Relaxed crystal structures

CdMn2O3 (Cc), relaxed in r2SCAN+U:
{"group": "Cc", "cell": {"a": 10.364, "b": 6.006, "c": 6.448, "beta": 121.44}, "sites": [["Cd", "4a", 0, 0.0867, 0], ["Mn", "4a", 0.3356, 0.0786, 0], ["Mn", "4a", 0.6694, 0.079, 0.0146], ["O", "4a", 0.1425, 0.0975, 0.4004], ["O", "4a", 0.4608, 0.0666, 0.3759], ["O", "4a", 0.7887, 0.0919, 0.3929]]}

CdMn2O3 (Immm), relaxed in r2SCAN+U:
{"group": "Immm", "cell": {"a": 3.186, "b": 9.661, "c": 4.563}, "sites": [["Cd", "2a", 0, 0, 0], ["Mn", "4g", 0, 0.3323, 0], ["O", "2c", 0.5, 0.5, 0], ["O", "4h", 0, 0.322, 0.5]]}

CdMn2O3 (P-3m1), relaxed in r2SCAN+U:
{"group": "P-3m1", "cell": {"a": 3.21, "c": 7.839}, "sites": [["Cd", "1a", 0, 0, 0], ["Mn", "2d", "1/3", "2/3", 0.6591], ["O", "2d", "1/3", "2/3", 0.1835], ["O", "1b", 0, 0, 0.5]]}
